Relaxed structures from a DFT study of interstitial C at the coincidence interface of RuAl(110) with Ti(0001)

They can include metastable forms and reference structures, such as a clean host or a free molecule. Learned potentials proposed many of the starting structures, and made any amorphous part.

A periodic cell (Al60CRu60Ti72), relaxed in r2SCAN with the first 38 atoms held:
193
Lattice="8.9482 4.2182 0 -2.9827 12.6547 0 -0.1492 -0.9537 22.2344" pbc="T T T"
Ti 2.856 1.254 19.24
Ti 2.778 13.701 19.25
Ti -0.05 1.439 19.283
Ti -1.22 3.969 19.327
Ti 4.975 8.47 19.323
Ti 6.72 10.925 19.283
Ti 3.974 11.203 19.319
Ti 5.659 13.474 19.33
Ti 6.041 5.853 19.366
Ti 3.259 6.085 19.406
Ti 0.498 6.358 19.377
Ti 2.273 8.807 19.404
Ti -0.477 9.043 19.405
Ti 7.348 3.346 19.546
Ti 4.458 3.516 19.536
Ti 1.592 3.727 19.467
Ti 1.17 11.446 19.471
Ti -1.696 11.624 19.53
Ru 5.856 7.551 21.419
Ru 5.816 11.782 21.43
Ru -0.094 3.385 21.458
Ru 2.894 3.369 21.535
Ru -0.136 7.584 21.454
Ru 2.866 7.565 21.456
Ru -0.166 11.747 21.544
Ru 2.815 11.728 21.479
Ru -0.139 -0.886 21.566
Ru 5.859 3.344 21.566
Al 1.38 1.241 21.705
Al 4.337 1.221 21.696
Al -1.605 5.46 21.748
Al 4.301 13.88 21.736
Al 4.407 5.44 21.793
Al 7.379 5.45 21.752
Al 1.424 5.458 21.792
Al -1.681 9.682 21.786
Al 1.304 9.677 21.804
Al 4.324 9.673 21.759
Ru 0.038 2.197 1.521
Ru 3.005 2.19 1.504
Al 1.525 4.301 1.512
Al 4.506 4.295 1.536
Al 7.479 4.296 1.544
Ru 0.026 6.406 1.538
Ru 6.012 6.413 1.548
Al -1.486 8.512 1.489
Al 1.515 8.515 1.497
Al 4.508 8.518 1.49
Al 7.495 8.52 1.488
Ru 3.001 10.622 1.55
Ru 5.989 10.623 1.53
Al -1.48 12.735 1.536
Al 1.502 12.73 1.511
Al 4.481 12.728 1.49
Ru 2.989 14.833 1.514
Ru 5.961 14.834 1.539
Ru 3.025 6.408 1.558
Ru 0 10.621 1.562
Ru 0.02 0.079 3.631
Al 1.521 2.19 3.648
Al 4.49 2.189 3.646
Ru 0.031 4.301 3.617
Ru 3.008 4.301 3.628
Ru 5.988 4.298 3.633
Ru 0.018 8.514 3.601
Ru 3.011 8.517 3.607
Ru 6 8.52 3.607
Ru 0.018 12.732 3.623
Ru 2.996 12.731 3.613
Ru 5.979 12.73 3.605
Al -1.467 6.407 3.66
Al 1.52 6.409 3.664
Al 4.51 6.41 3.669
Al 7.493 6.409 3.661
Al -1.486 10.622 3.667
Al 1.509 10.622 3.667
Al 4.498 10.623 3.664
Al 4.484 14.842 3.656
Al 1.525 4.305 5.735
Al 4.503 4.305 5.743
Al 7.472 4.304 5.74
Al -1.464 8.521 5.7
Al 1.512 8.523 5.699
Al 4.513 8.525 5.705
Al 7.496 8.524 5.72
Al -1.476 12.74 5.732
Al 1.501 12.739 5.721
Al 4.482 12.738 5.7
Ru 0.028 2.198 5.758
Ru 3.006 2.196 5.756
Ru 0.031 6.415 5.759
Ru 3.013 6.416 5.767
Ru 5.993 6.417 5.764
Ru 0.017 10.628 5.761
Ru 3.003 10.627 5.767
Ru 5.993 10.633 5.766
Ru 2.999 14.849 5.755
Ru 5.982 14.848 5.764
Al 1.518 2.198 7.842
Al 4.489 2.193 7.849
Ru 0.029 8.524 7.816
Ru 3.02 8.526 7.81
Ru 6.009 8.527 7.836
Ru 2.992 12.736 7.831
Ru 5.968 12.738 7.801
Ru 0.005 0.08 7.865
Ru 0.049 4.328 7.862
Ru 3.026 4.315 7.879
Ru 5.989 4.307 7.888
Al -1.457 6.413 7.875
Al 1.533 6.423 7.881
Al 4.508 6.416 7.879
Al 7.492 6.42 7.852
Al -1.476 10.624 7.88
Al 1.509 10.635 7.886
Al 4.496 10.628 7.886
Ru 0 12.72 7.855
Al 4.479 14.852 7.863
Al -1.571 8.465 9.789
Al 4.536 8.51 9.82
Al 1.614 8.586 9.834
Al 1.45 12.743 9.83
Al 4.466 12.739 9.822
Al 1.547 4.33 9.885
Al 4.513 4.319 9.936
Al 7.466 4.303 9.927
Al 7.562 8.531 9.857
Al -1.503 12.729 9.866
Ru 0.041 2.207 10.053
Ru 2.994 2.196 10.055
Ru 6.03 6.449 10.089
Ru 0.06 6.497 10.1
Ru -0.003 10.572 10.136
Ru 2.974 14.82 10.088
Ru 5.962 14.822 10.127
Ru 3.031 6.467 10.162
Ru 5.988 10.566 10.19
Ru 3.008 10.672 10.206
C -0.017 8.559 11.195
Ti 4.405 2.043 12.09
Ti 1.513 2.187 12.06
Ti 7.574 6.544 12.093
Ti 4.659 6.722 12.135
Ti -1.72 9.901 12.124
Ti 4.34 14.504 12.116
Ti 1.717 7.135 12.209
Ti 6.303 9.073 12.241
Ti 2.665 12.186 12.203
Ti -0.131 12.345 12.24
Ti -0.004 -0.15 12.335
Ti 0.243 4.706 12.32
Ti -1.037 7.144 12.332
Ti 3.618 9.357 12.255
Ti 5.314 11.778 12.267
Ti 6.005 4.287 12.382
Ti 3.056 4.509 12.365
Ti 1.045 9.803 12.487
Ti 2.871 1.284 14.498
Ti 0.065 1.502 14.517
Ti 5.605 13.459 14.478
Ti 2.793 13.728 14.505
Ti 7.395 3.381 14.647
Ti 4.53 3.615 14.647
Ti 1.677 3.776 14.638
Ti -1.151 4.032 14.586
Ti 6.159 5.94 14.56
Ti 3.31 6.148 14.586
Ti 0.54 6.362 14.612
Ti 5.007 8.456 14.64
Ti 6.631 10.772 14.648
Ti 3.822 11.059 14.576
Ti -1.661 11.512 14.56
Ti 2.251 8.678 14.702
Ti -0.58 8.929 14.699
Ti 1.115 11.439 14.666
Ti 4.331 1.947 16.952
Ti 1.467 2.178 16.997
Ti 7.584 6.603 16.975
Ti 4.781 6.845 17.009
Ti -0.776 7.377 17.023
Ti 6.472 9.228 17.042
Ti 3.695 9.516 17.027
Ti -1.931 9.94 17.002
Ti 5.326 11.858 16.966
Ti 2.513 12.06 17.033
Ti 4.209 14.392 16.996
Ti -0.126 -0.195 17.092
Ti 5.981 4.245 17.115
Ti 3.145 4.487 17.122
Ti 0.338 4.754 17.081
Ti 2.005 7.113 17.061
Ti 0.891 9.752 17.065
Ti -0.31 12.247 17.064

A periodic cell (Al60CRu60Ti72), relaxed in r2SCAN with the first 38 atoms held:
193
Lattice="8.9482 4.2182 0 -2.9827 12.6547 0 -0.1492 -0.9537 22.2344" pbc="T T T"
Ti 2.856 1.254 19.24
Ti 2.778 13.701 19.25
Ti -0.05 1.439 19.283
Ti -1.22 3.969 19.327
Ti 4.975 8.47 19.323
Ti 6.72 10.925 19.283
Ti 3.974 11.203 19.319
Ti 5.659 13.474 19.33
Ti 6.041 5.853 19.366
Ti 3.259 6.085 19.406
Ti 0.498 6.358 19.377
Ti 2.273 8.807 19.404
Ti -0.477 9.043 19.405
Ti 7.348 3.346 19.546
Ti 4.458 3.516 19.536
Ti 1.592 3.727 19.467
Ti 1.17 11.446 19.471
Ti -1.696 11.624 19.53
Ru 5.856 7.551 21.419
Ru 5.816 11.782 21.43
Ru -0.094 3.385 21.458
Ru 2.894 3.369 21.535
Ru -0.136 7.584 21.454
Ru 2.866 7.565 21.456
Ru -0.166 11.747 21.544
Ru 2.815 11.728 21.479
Ru -0.139 -0.886 21.566
Ru 5.859 3.344 21.566
Al 1.38 1.241 21.705
Al 4.337 1.221 21.696
Al -1.605 5.46 21.748
Al 4.301 13.88 21.736
Al 4.407 5.44 21.793
Al 7.379 5.45 21.752
Al 1.424 5.458 21.792
Al -1.681 9.682 21.786
Al 1.304 9.677 21.804
Al 4.324 9.673 21.759
Ru 0.035 2.198 1.519
Ru 3.003 2.188 1.502
Al 1.522 4.301 1.509
Al 4.503 4.294 1.533
Al 7.476 4.295 1.541
Ru 0.023 6.406 1.538
Ru 6.009 6.413 1.545
Al -1.487 8.511 1.495
Al 1.507 8.514 1.5
Al 4.503 8.518 1.492
Al 7.49 8.521 1.488
Ru 5.986 10.622 1.531
Al -1.482 12.734 1.534
Al 1.502 12.728 1.512
Al 4.481 12.726 1.49
Ru 2.988 14.831 1.511
Ru 5.959 14.832 1.537
Ru 3.021 6.409 1.559
Ru -0.002 10.618 1.559
Ru 2.999 10.621 1.55
Ru 0.014 0.076 3.624
Al 1.517 2.188 3.64
Al 4.488 2.184 3.638
Ru 0.025 4.298 3.611
Ru 3.006 4.297 3.623
Ru 5.982 4.295 3.627
Ru 0.011 8.51 3.613
Ru 2.999 8.514 3.611
Ru 5.991 8.518 3.606
Ru 0.014 12.727 3.618
Ru 2.999 12.726 3.613
Ru 5.975 12.725 3.614
Al 4.477 14.838 3.648
Al -1.472 6.404 3.665
Al 1.511 6.406 3.666
Al 4.502 6.409 3.667
Al 7.486 6.407 3.654
Al -1.489 10.618 3.661
Al 1.504 10.618 3.667
Al 4.492 10.619 3.666
Ru 0.022 2.195 5.744
Ru 3.004 2.192 5.743
Al 1.524 4.303 5.723
Al 4.498 4.303 5.736
Al 7.466 4.301 5.729
Al -1.479 8.514 5.725
Al 1.496 8.519 5.725
Al 4.491 8.52 5.708
Al 7.489 8.523 5.708
Al -1.488 12.736 5.717
Al 1.503 12.732 5.704
Al 4.485 12.732 5.725
Ru 2.994 14.844 5.747
Ru 5.971 14.841 5.748
Ru 0.024 6.414 5.772
Ru 3.002 6.415 5.765
Ru 5.988 6.415 5.755
Ru 0.009 10.624 5.758
Ru 2.994 10.621 5.768
Ru 5.981 10.629 5.771
Ru -0.002 0.076 7.85
Al 1.516 2.209 7.819
Al 4.488 2.199 7.84
Ru 0.044 4.314 7.837
Al 7.487 6.414 7.84
Ru 2.995 8.517 7.835
Ru 5.997 8.522 7.811
Al -1.494 10.627 7.839
Ru 0.005 12.732 7.818
Ru 2.962 12.729 7.828
Al 4.471 14.842 7.844
Ru 3.022 4.316 7.867
Ru 5.989 4.307 7.876
Al -1.467 6.414 7.881
Al 1.518 6.418 7.892
Al 4.499 6.416 7.867
Ru 0.002 8.526 7.878
Al 1.489 10.616 7.882
Al 4.48 10.628 7.88
Ru 5.968 12.744 7.861
Al 4.538 8.5 9.807
Al 7.523 8.502 9.813
Al 1.43 12.727 9.845
Al 4.406 12.697 9.829
Al -1.487 12.867 9.792
Al 1.572 4.31 9.874
Al 4.526 4.321 9.922
Al 7.473 4.29 9.915
Al -1.527 8.455 9.906
Al 1.513 8.486 9.882
Ru 0.036 2.227 10.046
Ru 3.009 2.214 10.05
Ru 6.027 6.444 10.071
Ru -0.082 10.575 10.137
Ru 2.982 14.816 10.062
Ru 5.965 14.782 10.084
Ru 0.027 6.372 10.191
Ru 3.04 6.455 10.154
Ru 2.947 10.61 10.168
Ru 5.968 10.57 10.15
C -1.567 11.46 11.203
Ti 4.431 2.034 12.068
Ti 1.522 2.285 12.072
Ti 7.582 6.555 12.076
Ti 4.319 14.456 12.119
Ti 4.722 6.751 12.158
Ti 6.371 9.152 12.212
Ti 3.617 9.384 12.216
Ti 5.388 11.817 12.224
Ti 2.647 12.118 12.225
Ti 0.015 -0.116 12.312
Ti 0.227 4.737 12.261
Ti 1.936 7.018 12.339
Ti -0.8 7.283 12.334
Ti 0.928 9.759 12.308
Ti -0.148 12.434 12.323
Ti 6.026 4.281 12.381
Ti 3.105 4.525 12.363
Ti -1.825 9.87 12.497
Ti 2.893 1.322 14.526
Ti 0.08 1.5 14.51
Ti 2.733 13.723 14.485
Ti 7.424 3.356 14.616
Ti 4.539 3.592 14.639
Ti 1.688 3.829 14.63
Ti -1.122 4.022 14.566
Ti 6.201 5.943 14.556
Ti 3.398 6.149 14.622
Ti 5.014 8.459 14.576
Ti 2.229 8.719 14.629
Ti 6.69 10.833 14.583
Ti 3.891 11.058 14.56
Ti 1.081 11.338 14.608
Ti 5.511 13.402 14.575
Ti 0.564 6.34 14.657
Ti -0.527 8.931 14.672
Ti -1.711 11.582 14.775
Ti 4.337 1.966 16.983
Ti 1.471 2.17 16.976
Ti 7.596 6.616 16.982
Ti 4.808 6.861 17.019
Ti -0.778 7.375 17.037
Ti 6.482 9.245 17.011
Ti 3.689 9.502 17.007
Ti 5.335 11.836 16.984
Ti 2.531 12.055 17.004
Ti 4.211 14.402 16.996
Ti -0.142 -0.183 17.094
Ti 5.975 4.254 17.115
Ti 3.15 4.494 17.119
Ti 0.343 4.754 17.086
Ti 2.011 7.129 17.067
Ti 0.898 9.751 17.055
Ti -1.912 9.933 17.067
Ti -0.275 12.26 17.078

A slab (Al60CRu60Ti72, net moment 16.7 μB), relaxed in r2SCAN with the first 38 atoms held:
193
Lattice="8.9482 4.2182 0 -2.9827 12.6547 0 0 0 32.91" pbc="T T F"
Ti -0.05 1.439 13.501
Ti 7.728 8.187 13.545
Ti 4.975 8.47 13.54
Ti 6.72 10.925 13.5
Ti 3.974 11.203 13.536
Ti 5.659 13.474 13.548
Ti 2.778 13.701 13.467
Ti -0.127 13.909 13.457
Ti 6.041 5.853 13.583
Ti 3.259 6.085 13.623
Ti 0.498 6.358 13.594
Ti 2.273 8.807 13.621
Ti -0.477 9.043 13.622
Ti 1.592 3.727 13.684
Ti 1.17 11.446 13.688
Ti -1.696 11.624 13.747
Ti 4.458 3.516 13.753
Ti 4.365 16.001 13.763
Ru 5.856 7.551 15.637
Ru 5.816 11.782 15.647
Ru -0.094 3.385 15.675
Ru -0.136 7.584 15.672
Ru 2.866 7.565 15.673
Ru 2.815 11.728 15.696
Ru 5.859 3.344 15.783
Ru 2.894 3.369 15.753
Ru -0.166 11.747 15.761
Ru 5.826 15.987 15.783
Al 1.38 1.241 15.922
Al 1.354 13.876 15.913
Al 4.407 5.44 16.011
Al 7.379 5.45 15.969
Al 1.424 5.458 16.01
Al -1.681 9.682 16.003
Al 1.304 9.677 16.021
Al 4.324 9.673 15.977
Al 7.343 9.678 15.965
Al 4.301 13.88 15.953
Ti 4.981 11.41 5.974
C 5.996 13.07 6.156
Ti 4.329 14.292 6.188
Ti -0.193 12.439 6.44
Ti 3.164 4.52 6.546
Ti 7.648 6.669 6.508
Ti 4.87 6.761 6.542
Ti -1.644 10.298 6.513
Ti 1.455 14.662 6.482
Ti 1.535 2.246 6.587
Ti 6.075 4.224 6.556
Ti 0.281 4.799 6.565
Ti 1.869 7.096 6.577
Ti -1.242 7.583 6.563
Ti 3.592 9.171 6.604
Ti 6.455 9.236 6.62
Ti 0.948 9.629 6.585
Ti 5.884 16.8 6.554
Ti 2.519 12.02 6.666
Ti 5.621 13.227 8.374
Ti 3.909 10.955 8.717
Ti 2.846 13.702 8.709
Ti 0.02 13.911 8.747
Ti 4.494 15.835 8.697
Ti 0.064 1.47 8.795
Ti 4.563 3.59 8.799
Ti 1.735 3.849 8.815
Ti 6.25 5.826 8.772
Ti 3.349 6.149 8.756
Ti 0.465 6.395 8.753
Ti 7.851 8.19 8.82
Ti 5.054 8.38 8.829
Ti -0.577 8.949 8.844
Ti 0.992 11.285 8.801
Ti 2.206 8.706 8.925
Ti 6.685 10.751 8.909
Ti -1.698 11.669 8.893
Ti 5.311 11.876 11.101
Ti 1.475 2.192 11.222
Ti 7.578 6.631 11.24
Ti 4.785 6.842 11.245
Ti 3.702 9.518 11.242
Ti -1.941 9.931 11.195
Ti 2.495 12.037 11.222
Ti 4.258 14.385 11.163
Ti 1.374 14.63 11.212
Ti 6.001 4.224 11.311
Ti 3.175 4.497 11.318
Ti 0.339 4.781 11.287
Ti 2.001 7.107 11.273
Ti -0.768 7.402 11.25
Ti 6.472 9.25 11.284
Ti 0.866 9.762 11.285
Ti -0.294 12.27 11.277
Ti 5.809 16.702 11.315
Al 7.341 7.563 17.946
Ru -0.113 1.239 17.973
Al 1.373 3.343 17.966
Al 4.355 3.337 17.991
Ru -0.125 5.447 17.989
Ru 2.873 5.449 18.011
Ru 5.862 5.454 17.998
Al -1.633 7.554 17.955
Al 1.362 7.557 17.96
Al 4.356 7.561 17.951
Ru -0.149 9.662 18.013
Ru 2.851 9.664 18.001
Ru 5.839 9.666 17.98
Al -1.627 11.776 17.992
Al 1.355 11.771 17.971
Al 4.332 11.769 17.951
Ru -0.127 13.884 17.956
Ru 2.84 13.874 17.966
Ru 5.813 13.875 17.991
Al 4.347 15.992 17.998
Al 1.37 1.228 20.094
Ru -0.124 3.339 20.08
Ru 2.856 3.337 20.089
Ru 5.839 3.336 20.093
Al 1.364 5.449 20.11
Al 4.358 5.448 20.115
Al 7.341 5.448 20.106
Ru -0.132 7.554 20.078
Ru 2.858 7.556 20.077
Ru 5.844 7.558 20.074
Al -1.633 9.661 20.114
Al 1.36 9.661 20.114
Al 4.348 9.662 20.108
Al 7.329 9.666 20.105
Ru -0.129 11.772 20.09
Ru 2.851 11.771 20.084
Ru 5.83 11.771 20.078
Al 1.359 13.882 20.093
Al 4.334 13.88 20.103
Ru 5.837 15.991 20.093
Ru -0.124 1.229 22.212
Al 1.363 3.338 22.193
Al 4.346 3.338 22.197
Ru -0.128 5.447 22.215
Ru 2.856 5.448 22.216
Ru 5.842 5.448 22.215
Al -1.623 7.556 22.189
Al 1.363 7.556 22.188
Al 4.35 7.556 22.188
Al 7.331 7.556 22.189
Ru -0.13 9.663 22.217
Ru 2.855 9.663 22.216
Ru 5.838 9.665 22.215
Al -1.62 11.773 22.197
Al 1.363 11.773 22.195
Al 4.345 11.773 22.192
Ru -0.128 13.883 22.21
Ru 2.851 13.882 22.212
Ru 5.833 13.881 22.215
Al 4.346 15.992 22.199
Al 1.364 1.229 24.311
Ru -0.127 3.339 24.296
Ru 2.855 3.339 24.297
Ru 5.837 3.338 24.299
Al 1.364 5.448 24.315
Al 4.348 5.448 24.314
Al 7.331 5.447 24.313
Ru -0.129 7.555 24.293
Ru 2.855 7.556 24.293
Ru 5.839 7.557 24.295
Al -1.622 9.664 24.314
Al 1.362 9.664 24.315
Al 4.347 9.664 24.315
Al 7.329 9.665 24.315
Ru -0.129 11.773 24.298
Ru 2.853 11.773 24.297
Ru 5.836 11.773 24.296
Al 1.363 13.883 24.311
Al 4.344 13.883 24.313
Ru 5.837 15.992 24.299
Ru -0.126 1.229 26.408
Al 1.364 3.338 26.384
Al 4.346 3.338 26.385
Ru -0.128 5.447 26.409
Ru 2.856 5.447 26.409
Ru 5.839 5.447 26.409
Al -1.62 7.555 26.381
Al 1.363 7.555 26.379
Al 4.347 7.556 26.38
Al 7.33 7.556 26.382
Ru -0.129 9.663 26.409
Ru 2.855 9.663 26.409
Ru 5.838 9.664 26.41
Al -1.62 11.772 26.386
Al 1.363 11.772 26.384
Al 4.345 11.773 26.383
Ru -0.128 13.883 26.407
Ru 2.853 13.881 26.407
Ru 5.835 13.882 26.409
Al 4.346 15.992 26.386

A slab (Al60CRu60Ti72, net moment 14.6 μB), relaxed in r2SCAN with the first 38 atoms held:
193
Lattice="8.9482 4.2182 0 -2.9827 12.6547 0 0 0 32.91" pbc="T T F"
Ti -0.05 1.439 13.501
Ti 7.728 8.187 13.545
Ti 4.975 8.47 13.54
Ti 6.72 10.925 13.5
Ti 3.974 11.203 13.536
Ti 5.659 13.474 13.548
Ti 2.778 13.701 13.467
Ti -0.127 13.909 13.457
Ti 6.041 5.853 13.583
Ti 3.259 6.085 13.623
Ti 0.498 6.358 13.594
Ti 2.273 8.807 13.621
Ti -0.477 9.043 13.622
Ti 1.592 3.727 13.684
Ti 1.17 11.446 13.688
Ti -1.696 11.624 13.747
Ti 4.458 3.516 13.753
Ti 4.365 16.001 13.763
Ru 5.856 7.551 15.637
Ru 5.816 11.782 15.647
Ru -0.094 3.385 15.675
Ru -0.136 7.584 15.672
Ru 2.866 7.565 15.673
Ru 2.815 11.728 15.696
Ru 5.859 3.344 15.783
Ru 2.894 3.369 15.753
Ru -0.166 11.747 15.761
Ru 5.826 15.987 15.783
Al 1.38 1.241 15.922
Al 1.354 13.876 15.913
Al 4.407 5.44 16.011
Al 7.379 5.45 15.969
Al 1.424 5.458 16.01
Al -1.681 9.682 16.003
Al 1.304 9.677 16.021
Al 4.324 9.673 15.977
Al 7.343 9.678 15.965
Al 4.301 13.88 15.953
C 0.489 11.094 6.176
Ti 2.368 11.978 6.234
Ti -0.574 12.741 6.331
Ti 0.394 4.856 6.42
Ti 7.702 6.617 6.374
Ti 1.056 9.218 6.368
Ti 3.279 4.549 6.541
Ti 4.938 6.901 6.456
Ti 5.309 11.814 6.505
Ti 4.21 14.365 6.495
Ti 5.998 4.296 6.605
Ti -0.908 7.355 6.552
Ti 6.538 9.183 6.561
Ti 3.752 9.4 6.597
Ti -1.489 10.151 6.578
Ti 1.388 14.659 6.569
Ti 5.743 16.646 6.637
Ti 1.437 2.456 6.775
Ti 2.154 6.952 6.766
Ti 0.902 11.241 8.43
Ti 6.272 5.957 8.737
Ti 7.98 8.201 8.706
Ti 3.781 11.103 8.697
Ti 5.622 13.458 8.654
Ti 2.732 13.566 8.672
Ti 0.017 1.43 8.799
Ti 3.547 6.132 8.846
Ti 0.479 6.397 8.806
Ti 5.077 8.47 8.81
Ti -0.56 8.931 8.838
Ti 6.635 10.813 8.777
Ti -0.076 13.913 8.812
Ti 4.529 3.548 8.866
Ti 1.78 4.025 8.871
Ti 2.264 8.739 8.901
Ti -1.774 11.581 8.905
Ti 4.32 15.935 8.865
Ti 1.467 2.211 11.221
Ti 7.588 6.631 11.219
Ti -0.783 7.408 11.247
Ti 6.499 9.253 11.25
Ti 3.718 9.518 11.246
Ti 0.878 9.77 11.196
Ti 5.302 11.86 11.17
Ti 2.463 12.026 11.162
Ti -0.29 12.255 11.235
Ti 4.211 14.369 11.213
Ti 1.382 14.643 11.241
Ti 5.973 4.275 11.328
Ti 0.341 4.795 11.297
Ti 4.801 6.883 11.264
Ti 1.998 7.116 11.271
Ti -1.928 9.938 11.263
Ti 5.825 16.692 11.319
Ti 3.168 4.507 11.355
Al 7.342 7.563 17.946
Ru -0.113 1.238 17.973
Al 1.373 3.342 17.966
Al 4.356 3.336 17.99
Ru -0.125 5.447 17.989
Ru 2.873 5.449 18.011
Ru 5.862 5.454 17.998
Al -1.633 7.553 17.954
Al 1.362 7.557 17.96
Al 4.356 7.56 17.951
Ru -0.148 9.662 18.013
Ru 2.851 9.665 18
Ru 5.839 9.665 17.98
Al -1.627 11.775 17.993
Al 1.355 11.771 17.971
Al 4.333 11.769 17.951
Ru -0.127 13.884 17.956
Ru 2.841 13.873 17.966
Ru 5.813 13.875 17.991
Al 4.347 15.992 17.998
Al 1.37 1.228 20.094
Ru -0.124 3.338 20.08
Ru 2.856 3.337 20.089
Ru 5.838 3.335 20.093
Al 1.364 5.448 20.111
Al 4.358 5.448 20.115
Al 7.341 5.448 20.106
Ru -0.132 7.553 20.077
Ru 2.858 7.555 20.077
Ru 5.844 7.558 20.074
Al -1.633 9.661 20.114
Al 1.36 9.661 20.114
Al 4.348 9.662 20.108
Al 7.329 9.665 20.105
Ru -0.129 11.772 20.09
Ru 2.851 11.771 20.084
Ru 5.83 11.771 20.078
Al 1.359 13.881 20.093
Al 4.334 13.88 20.103
Ru 5.837 15.991 20.093
Ru -0.124 1.229 22.212
Al 1.363 3.338 22.193
Al 4.346 3.338 22.197
Ru -0.128 5.447 22.215
Ru 2.856 5.448 22.216
Ru 5.842 5.448 22.215
Al -1.623 7.555 22.188
Al 1.363 7.555 22.187
Al 4.35 7.556 22.187
Al 7.331 7.556 22.189
Ru -0.13 9.662 22.217
Ru 2.855 9.663 22.216
Ru 5.838 9.665 22.215
Al -1.62 11.773 22.197
Al 1.364 11.772 22.195
Al 4.345 11.773 22.192
Ru -0.128 13.883 22.21
Ru 2.851 13.882 22.212
Ru 5.833 13.881 22.215
Al 4.346 15.992 22.199
Al 1.364 1.229 24.311
Ru -0.127 3.339 24.296
Ru 2.855 3.338 24.297
Ru 5.837 3.338 24.299
Al 1.364 5.447 24.315
Al 4.348 5.447 24.314
Al 7.331 5.447 24.313
Ru -0.129 7.555 24.293
Ru 2.856 7.555 24.293
Ru 5.839 7.556 24.295
Al -1.622 9.663 24.314
Al 1.362 9.663 24.315
Al 4.347 9.664 24.315
Al 7.329 9.665 24.315
Ru -0.129 11.773 24.298
Ru 2.853 11.772 24.297
Ru 5.836 11.772 24.295
Al 1.363 13.883 24.311
Al 4.344 13.882 24.313
Ru 5.837 15.992 24.299
Ru -0.126 1.228 26.408
Al 1.364 3.338 26.384
Al 4.346 3.337 26.385
Ru -0.128 5.447 26.409
Ru 2.856 5.447 26.409
Ru 5.839 5.446 26.409
Al -1.62 7.555 26.381
Al 1.363 7.555 26.379
Al 4.347 7.555 26.38
Al 7.33 7.555 26.382
Ru -0.129 9.663 26.409
Ru 2.855 9.662 26.409
Ru 5.838 9.664 26.409
Al -1.62 11.772 26.386
Al 1.363 11.771 26.384
Al 4.345 11.772 26.383
Ru -0.128 13.882 26.406
Ru 2.853 13.881 26.407
Ru 5.835 13.881 26.409
Al 4.346 15.991 26.386
